Relaxed structures from a DFT study of interstitial Cu at the As core of the 90° Shockley partial in GaAs (F-43m)

They can include metastable forms and reference structures, such as a clean host or a free molecule. Learned potentials proposed many of the starting structures, and made any amorphous part.

The defect in the dipole's cell (As288CuGa288, charge -1), relaxed in r2SCAN:
577
Lattice="19.6274 -19.6999 0.0151 21.968 19.6999 -0.0305 0 0 16.0337" pbc="T T T"
As 20.441 -16.829 0.022
Ga 22.73 -16.002 0.019
As 15.694 -13.527 0.019
As 22.626 -13.546 0.013
Ga 18.012 -12.708 0.02
As 10.987 -10.26 0.027
As 24.866 -10.253 0.001
As 17.973 -10.248 0.014
Ga 20.291 -9.434 0.01
As 20.318 -6.975 0.008
Ga 29.455 -6.258 0.014
Ga 22.633 -6.154 0.002
Ga 8.6 -6.119 0.023
Ga 15.702 -6.138 0.004
As 29.502 -3.84 0
As 8.509 -3.662 0.024
As 15.827 -3.682 -0.002
As 22.747 -3.695 -0.002
As 36.207 -3.738 0.023
Ga 3.819 -2.868 0.023
Ga 18.184 -2.865 0.001
As 18.524 -0.42 0
Ga 1.132 0.414 0.034
Ga 35.938 0.383 -0.004
As 35.468 2.834 0.001
As 21.144 2.873 -0.004
As 14.365 3.007 -0.007
Ga 30.62 3.574 0.045
Ga 23.48 3.703 -0.008
Ga 37.773 3.714 -0.001
Ga 16.645 3.762 0
As 30.618 6.074 0.022
As 16.714 6.198 0.004
As 23.588 6.159 -0.003
Ga 32.95 6.946 0.007
Ga 19.007 7.003 -0.003
Ga 25.922 6.965 0.001
As 12.136 9.422 -0.017
As 19.025 9.45 0.002
As 25.954 9.429 0
Ga 14.426 10.239 0.023
Ga 21.324 10.27 -0.004
Ga 28.281 10.251 0.012
As 21.284 12.724 -0.004
As 28.253 12.717 -0.001
Ga 16.673 13.516 0.005
Ga 23.588 13.543 -0.007
As 23.483 15.997 -0.012
Ga 18.846 16.815 -0.007
Ga 31.761 -2.954 0.104
As 31.291 -0.593 0.11
As 3.47 -0.417 0.088
Ga 7.92 0.398 0.064
As 14.392 12.682 0.059
Ga 13.887 0.625 0.272
Ga 11.647 0.615 1.308
Cu 32.893 0.492 1.477
Ga 12.179 -6.052 1.948
As 12.241 -3.569 1.857
Ga 24.297 0.421 1.933
As 10.977 2.937 1.899
Ga 8.714 7.018 1.947
As 16.995 -16.817 2.029
Ga 19.296 -15.989 2.029
As 19.179 -13.534 2.021
As 26.056 -13.504 1.992
Ga 14.489 -12.741 2.026
Ga 21.482 -12.719 2.016
As 14.473 -10.259 2.016
As 21.437 -10.264 2.012
As 28.315 -10.251 1.987
Ga 30.627 -9.489 2.001
Ga 9.822 -9.396 2.033
Ga 16.806 -9.43 2.02
Ga 23.737 -9.441 2.01
As 30.614 -7.063 2
As 16.838 -6.962 2.023
As 23.75 -6.992 2.008
As 9.832 -6.903 2.022
Ga 19.173 -6.15 2.014
Ga 26.052 -6.192 1.999
As 5.033 -3.673 2.035
As 19.295 -3.69 2.018
As 26.121 -3.74 1.996
Ga 28.424 -2.979 1.99
Ga 21.63 -2.858 2.001
Ga 35.1 -2.882 2.036
Ga 14.681 -2.807 1.982
As 28.56 -0.504 1.988
As 34.895 -0.457 2.013
As 21.945 -0.409 1.989
Ga 17.494 0.418 2.03
Ga 39.312 0.428 1.997
As 4.25 2.871 2.009
As 17.719 2.876 2.003
As 24.64 2.866 1.987
Ga 27.024 3.647 1.989
Ga 34.229 3.561 2.031
Ga 20.022 3.705 2.002
Ga 6.503 3.755 1.966
Ga 13.218 3.828 1.97
As 27.098 6.122 1.997
As 34.124 6.068 2.004
As 13.276 6.247 2
As 20.131 6.161 2.001
Ga 29.451 6.92 2.028
Ga 15.577 7.003 2.007
Ga 22.441 6.988 2.001
As 15.581 9.44 2.017
As 22.476 9.446 2.001
As 29.471 9.414 2.013
Ga 17.871 10.26 2.005
Ga 24.792 10.269 2.001
As 17.83 12.707 2.005
As 24.766 12.73 2
Ga 20.118 13.535 2.001
Ga 27.085 13.565 2.005
As 20.011 15.985 1.995
Ga 22.293 16.817 1.991
As 21.996 19.275 1.998
Ga 32.876 -6.18 2.079
As 32.832 -3.728 2.144
Ga 7.352 -2.793 2.071
As 15.207 -0.397 2.061
Ga 4.667 0.423 2.076
As 31.778 2.702 2.082
As 7.048 -0.339 2.21
Ga 30.793 0.276 2.474
As 11.758 -0.36 3.635
Ga 11.193 -2.749 3.917
Ga 9.866 3.806 3.929
As 9.855 6.238 3.943
As 20.451 -16.824 4.033
Ga 22.742 -15.997 4.031
As 15.702 -13.527 4.028
As 22.628 -13.545 4.021
Ga 18.018 -12.708 4.025
Ga 24.918 -12.723 4.011
As 10.986 -10.271 4.03
As 17.978 -10.252 4.02
As 24.869 -10.277 4.01
Ga 27.164 -9.478 3.996
Ga 13.307 -9.391 4.011
Ga 20.294 -9.438 4.017
As 20.32 -6.982 4.015
As 27.154 -7.046 4.002
As 13.323 -6.901 3.988
Ga 29.464 -6.33 4.001
Ga 22.63 -6.157 4.01
Ga 15.678 -6.108 4.025
Ga 8.677 -6.005 4.032
As 29.447 -3.918 3.988
As 22.736 -3.703 4.007
As 36.243 -3.739 4.021
As 15.771 -3.641 4.033
As 8.704 -3.497 4.037
Ga 3.794 -2.879 4.028
Ga 25.048 -2.888 4.002
Ga 18.151 -2.846 4.02
As 3.467 -0.423 4.029
As 25.259 -0.431 4.003
As 38.262 -0.416 4.025
Ga 1.152 0.421 4.015
Ga 14.054 0.4 4.048
Ga 20.849 0.426 4.024
Ga 27.539 0.397 3.973
Ga 35.954 0.436 3.963
As 28.16 2.803 4.021
As 14.29 2.875 3.957
As 21.154 2.876 4.003
As 35.479 2.862 4.037
As 7.584 2.999 3.996
Ga 16.583 3.693 4
Ga 23.489 3.702 3.993
Ga 37.79 3.719 4.004
As 16.684 6.15 4.007
As 23.6 6.164 3.999
Ga 32.952 6.931 4.009
Ga 12.145 7.027 4.002
Ga 18.984 6.972 4.004
Ga 25.934 6.981 3.995
As 19.012 9.425 4.004
As 12.136 9.454 4.006
As 25.976 9.452 4
Ga 14.435 10.241 4.018
Ga 21.312 10.255 4.005
Ga 28.308 10.292 4.006
As 14.411 12.677 4.036
As 21.276 12.71 4.004
As 28.312 12.778 4.002
Ga 16.69 13.515 4.015
Ga 23.578 13.532 4.002
As 23.465 15.986 3.998
Ga 18.874 16.823 4.007
As 18.506 -0.402 4.077
Ga 30.62 3.546 4.104
As 30.614 6.053 4.05
Ga 31.659 -3.025 4.193
Ga 8.082 0.61 4.296
As 31.109 -0.646 4.79
Ga 10.319 0.603 5.332
As 28.812 -0.639 5.781
As 34.844 -0.457 5.929
As 10.95 2.927 5.909
As 16.993 -16.819 6.047
Ga 19.296 -15.99 6.042
As 19.177 -13.535 6.033
As 26.053 -13.503 6.029
Ga 14.521 -12.698 6.028
Ga 21.483 -12.72 6.028
As 21.437 -10.265 6.023
As 28.315 -10.256 6.001
As 14.489 -10.231 6.014
Ga 30.616 -9.474 6.025
Ga 9.822 -9.399 6.032
Ga 16.819 -9.421 6.022
Ga 23.737 -9.444 6.012
As 16.85 -6.962 6.015
As 23.751 -6.995 6.014
As 30.609 -7.045 6.028
As 9.83 -6.906 6.033
Ga 19.181 -6.15 6.018
Ga 26.056 -6.208 6.009
Ga 12.175 -6.053 6.012
As 26.112 -3.764 6.01
As 5.008 -3.703 6.024
As 19.301 -3.695 6.013
As 12.228 -3.566 6.009
Ga 28.413 -3.044 5.981
Ga 21.633 -2.864 6.014
Ga 35.097 -2.921 6.012
Ga 7.312 -2.813 6.021
As 21.941 -0.415 6.029
Ga 24.245 0.443 6.02
Ga 39.366 0.433 6.012
As 4.245 2.876 6.024
As 17.696 2.872 6.011
As 24.62 2.883 6.007
Ga 13.239 3.721 5.971
Ga 20.014 3.694 6.004
Ga 26.986 3.696 5.993
Ga 34.276 3.696 6.046
Ga 6.508 3.756 6.025
As 13.264 6.17 5.989
As 20.125 6.154 6.008
As 27.083 6.156 6.008
As 34.168 6.157 6.02
Ga 8.717 7.006 5.965
Ga 15.557 6.98 6.008
Ga 22.439 6.978 6.003
Ga 29.435 6.95 6.027
As 15.573 9.425 6.019
As 22.472 9.436 6.007
As 29.465 9.434 6.014
Ga 17.87 10.238 6.009
Ga 24.789 10.254 6.005
As 17.84 12.683 6.007
As 24.757 12.713 6.004
Ga 20.125 13.529 6.011
Ga 27.073 13.542 6
As 20.025 15.983 6.01
Ga 22.307 16.822 6.011
As 22.06 19.287 6.02
Ga 32.904 -6.267 6.069
As 32.875 -3.835 6.123
Ga 14.636 -2.778 6.06
As 6.764 -0.403 6.102
Ga 4.486 0.412 6.069
Ga 17.314 0.427 6.074
As 31.946 2.819 6.134
As 14.924 -0.327 6.2
Ga 32.6 0.441 6.407
As 10.209 -0.387 7.639
Ga 10.817 -2.775 7.918
As 25.467 -0.42 7.938
Ga 27.855 0.415 7.884
Ga 35.937 0.375 7.924
Ga 9.881 3.774 7.929
As 20.454 -16.825 8.048
Ga 22.74 -15.994 8.041
As 15.69 -13.53 8.038
As 22.636 -13.537 8.032
Ga 18.011 -12.708 8.037
Ga 24.917 -12.677 8.021
As 10.984 -10.253 8.043
As 17.973 -10.248 8.031
As 24.884 -10.234 8.019
Ga 13.317 -9.415 8.021
Ga 20.292 -9.433 8.027
Ga 27.188 -9.435 8.005
As 20.321 -6.974 8.026
As 27.203 -6.989 8.013
As 13.353 -6.942 7.996
Ga 22.637 -6.152 8.02
Ga 29.51 -6.202 8.027
Ga 8.6 -6.118 8.038
Ga 15.7 -6.137 8.022
As 36.233 -3.781 8.008
As 8.508 -3.662 8.04
As 15.824 -3.681 8.016
As 22.751 -3.692 8.018
As 29.565 -3.747 8.018
Ga 3.824 -2.871 8.046
Ga 18.179 -2.863 8.022
Ga 25.07 -2.865 8.008
As 18.514 -0.418 8.024
As 38.248 -0.432 7.998
Ga 20.829 0.43 8.013
As 35.465 2.822 8.037
As 7.64 2.879 8.005
As 21.14 2.878 8.014
As 28.187 2.852 7.972
As 14.365 3.006 8.008
Ga 23.475 3.711 8.01
Ga 37.775 3.711 8.024
Ga 16.644 3.764 8.014
As 30.609 6.101 8.033
As 9.849 6.208 7.963
As 16.712 6.201 8.015
As 23.586 6.165 8.014
Ga 12.145 6.986 7.991
Ga 19.007 7.002 8.014
Ga 25.919 6.972 8.016
Ga 32.947 6.956 8.02
As 12.138 9.416 7.999
As 19.024 9.449 8.018
As 25.952 9.434 8.015
Ga 14.434 10.217 8.031
Ga 21.325 10.266 8.014
Ga 28.28 10.252 8.021
As 21.287 12.719 8.017
As 28.253 12.718 8.012
Ga 16.691 13.479 8.008
Ga 23.591 13.539 8.014
As 23.488 15.993 8.014
Ga 18.86 16.803 8.01
As 3.49 -0.418 8.122
Ga 1.162 0.419 8.083
Ga 7.921 0.397 8.081
Ga 30.598 3.615 8.074
As 14.407 12.654 8.063
Ga 31.881 -3.012 8.188
Ga 13.887 0.625 8.289
As 32.449 -0.625 8.687
Ga 11.646 0.613 9.325
As 34.712 -0.606 9.802
As 12.24 -3.567 9.874
As 28.762 -0.475 9.926
As 10.976 2.935 9.916
As 16.999 -16.818 10.047
Ga 19.301 -15.985 10.048
As 19.18 -13.532 10.038
As 26.055 -13.505 10.01
Ga 14.478 -12.745 10.041
Ga 21.485 -12.714 10.033
As 14.469 -10.261 10.032
As 21.444 -10.259 10.028
As 28.31 -10.257 10.005
Ga 30.619 -9.506 10.014
Ga 9.821 -9.389 10.05
Ga 16.803 -9.432 10.037
Ga 23.745 -9.432 10.025
As 30.606 -7.082 10.018
As 16.838 -6.963 10.04
As 23.767 -6.98 10.022
As 9.831 -6.898 10.038
Ga 26.073 -6.173 10.014
Ga 19.173 -6.15 10.031
Ga 12.179 -6.048 9.965
As 19.296 -3.689 10.035
As 26.161 -3.717 10.008
Ga 35.108 -3.025 10.028
Ga 21.632 -2.855 10.019
Ga 28.468 -2.933 10.016
Ga 14.68 -2.805 10
As 21.956 -0.406 10.005
Ga 24.313 0.427 9.957
Ga 39.284 0.426 10.021
As 4.254 2.87 10.029
As 17.716 2.88 10.021
As 24.638 2.873 10.002
Ga 34.164 3.566 10.028
Ga 20.02 3.709 10.022
Ga 27.017 3.663 10.01
Ga 6.505 3.754 9.984
Ga 13.218 3.825 9.986
As 27.094 6.135 10.013
As 34.109 6.071 10.017
As 13.277 6.243 10.016
As 20.129 6.165 10.021
Ga 29.442 6.943 10.045
Ga 8.712 7.012 9.964
Ga 15.579 6.996 10.023
Ga 22.44 6.989 10.021
As 15.583 9.43 10.034
As 22.476 9.446 10.022
As 29.468 9.43 10.027
Ga 17.872 10.253 10.025
Ga 24.793 10.267 10.021
As 17.83 12.7 10.028
As 24.768 12.727 10.021
Ga 20.118 13.528 10.021
Ga 27.088 13.561 10.024
As 20.01 15.98 10.017
Ga 22.292 16.815 10.013
As 21.976 19.273 10.023
Ga 32.893 -6.303 10.111
As 5.037 -3.677 10.055
Ga 7.355 -2.795 10.09
As 15.204 -0.395 10.081
Ga 4.682 0.423 10.103
Ga 17.488 0.422 10.052
As 31.71 2.771 10.118
As 32.859 -3.878 10.21
As 7.059 -0.34 10.232
Ga 31.018 0.391 10.371
As 11.756 -0.36 11.653
Ga 11.193 -2.749 11.935
Ga 27.654 0.385 11.912
Ga 9.867 3.802 11.946
As 20.455 -16.826 12.048
Ga 22.745 -15.996 12.048
As 15.684 -13.543 12.041
As 22.627 -13.545 12.037
Ga 18.006 -12.719 12.039
Ga 24.917 -12.722 12.028
As 10.986 -10.261 12.046
As 17.974 -10.259 12.035
As 24.868 -10.275 12.026
Ga 27.163 -9.476 12.014
Ga 13.308 -9.386 12.028
Ga 20.292 -9.44 12.031
As 20.323 -6.982 12.028
As 27.156 -7.043 12.018
As 13.324 -6.897 12.005
Ga 29.465 -6.327 12.019
Ga 22.635 -6.153 12.022
Ga 15.679 -6.106 12.042
As 29.461 -3.914 12.005
As 22.751 -3.697 12.016
Ga 3.794 -2.881 12.046
Ga 25.066 -2.875 12.008
Ga 18.152 -2.844 12.035
As 3.463 -0.425 12.044
As 25.341 -0.422 11.99
As 38.089 -0.427 11.965
Ga 1.146 0.418 12.029
Ga 20.856 0.426 12.039
Ga 35.699 0.405 11.975
As 28.158 2.817 12.03
As 14.29 2.876 11.976
As 21.155 2.877 12.02
As 35.427 2.855 12.021
As 7.585 2.997 12.013
Ga 16.583 3.695 12.02
Ga 23.492 3.702 12.013
Ga 37.764 3.696 12.008
As 9.854 6.233 11.96
As 16.683 6.152 12.028
As 23.601 6.164 12.018
Ga 32.948 6.945 12.027
Ga 12.143 7.02 12.018
Ga 18.982 6.975 12.025
Ga 25.935 6.981 12.018
As 12.133 9.444 12.021
As 19.009 9.429 12.029
As 25.976 9.452 12.02
Ga 14.44 10.205 12.048
Ga 21.311 10.255 12.026
Ga 28.308 10.293 12.029
As 21.273 12.709 12.025
As 28.313 12.778 12.022
Ga 16.682 13.5 12.04
Ga 23.577 13.53 12.021
As 23.464 15.984 12.017
Ga 18.849 16.819 12.014
Ga 8.678 -6.006 12.051
As 36.226 -3.751 12.064
As 15.773 -3.639 12.05
As 8.706 -3.498 12.056
As 18.51 -0.4 12.093
Ga 14.052 0.401 12.067
Ga 30.58 3.616 12.117
As 30.602 6.101 12.073
As 14.418 12.631 12.084
Ga 31.679 -3.027 12.197
Ga 8.087 0.61 12.317
As 31.172 -0.622 12.626
Ga 10.321 0.604 13.354
As 28.858 -0.634 13.766
As 10.951 2.928 13.928
As 16.975 -16.823 14.045
Ga 19.285 -15.997 14.048
As 19.169 -13.541 14.047
As 26.051 -13.507 14.046
Ga 14.519 -12.699 14.044
Ga 21.476 -12.724 14.043
As 21.432 -10.268 14.038
As 28.309 -10.263 14.017
As 14.49 -10.231 14.028
Ga 30.611 -9.481 14.038
Ga 16.82 -9.421 14.037
Ga 23.733 -9.445 14.028
As 30.593 -7.058 14.047
As 16.852 -6.962 14.03
As 23.747 -6.995 14.028
Ga 26.051 -6.202 14.023
Ga 12.176 -6.053 14.03
Ga 19.184 -6.15 14.031
As 26.115 -3.754 14.018
As 5.009 -3.705 14.041
As 19.307 -3.694 14.025
As 12.229 -3.565 14.027
Ga 28.424 -3.042 14.003
Ga 21.642 -2.864 14.023
Ga 7.313 -2.814 14.038
As 34.782 -0.464 14.034
As 21.968 -0.416 14.03
Ga 24.285 0.431 14.012
Ga 39.273 0.421 13.974
As 4.245 2.874 14.04
As 17.697 2.873 14.029
As 24.626 2.876 14.023
Ga 13.239 3.722 13.99
Ga 20.016 3.693 14.022
Ga 26.991 3.683 14.014
Ga 6.508 3.754 14.042
As 27.087 6.148 14.028
As 13.263 6.171 14.008
As 20.126 6.154 14.026
As 34.167 6.16 14.031
Ga 8.715 7.001 13.98
Ga 15.558 6.977 14.035
Ga 22.44 6.977 14.022
As 22.473 9.435 14.026
As 29.464 9.438 14.04
Ga 17.865 10.246 14.034
Ga 24.79 10.252 14.025
As 17.829 12.695 14.041
As 24.757 12.711 14.022
Ga 20.115 13.537 14.027
Ga 27.073 13.541 14.02
As 20.008 15.992 14.022
Ga 22.293 16.825 14.019
As 21.999 19.286 13.998
Ga 9.823 -9.399 14.053
As 9.832 -6.907 14.052
Ga 32.885 -6.271 14.09
As 32.842 -3.847 14.148
Ga 35.055 -2.924 14.056
Ga 14.637 -2.777 14.077
As 6.764 -0.404 14.118
Ga 4.486 0.411 14.081
Ga 17.317 0.427 14.09
As 31.928 2.832 14.101
Ga 34.248 3.699 14.053
Ga 29.434 6.957 14.063
As 15.573 9.42 14.055
As 14.926 -0.326 14.217
Ga 32.523 0.438 14.355
As 10.208 -0.387 15.659
Ga 10.818 -2.775 15.935
Ga 27.876 0.395 15.865
Ga 9.881 3.776 15.947
Ga 24.906 -12.691 16.037
Ga 27.167 -9.462 16.021
Ga 13.318 -9.417 16.038
As 27.16 -7.028 16.03
As 13.355 -6.944 16.012
Ga 25.063 -2.864 16.018
As 25.464 -0.424 15.958
As 38.252 -0.425 16.005
Ga 20.843 0.425 16.016
As 28.201 2.836 15.992
As 7.64 2.879 16.022
As 9.849 6.21 15.98
Ga 12.145 6.992 16.009
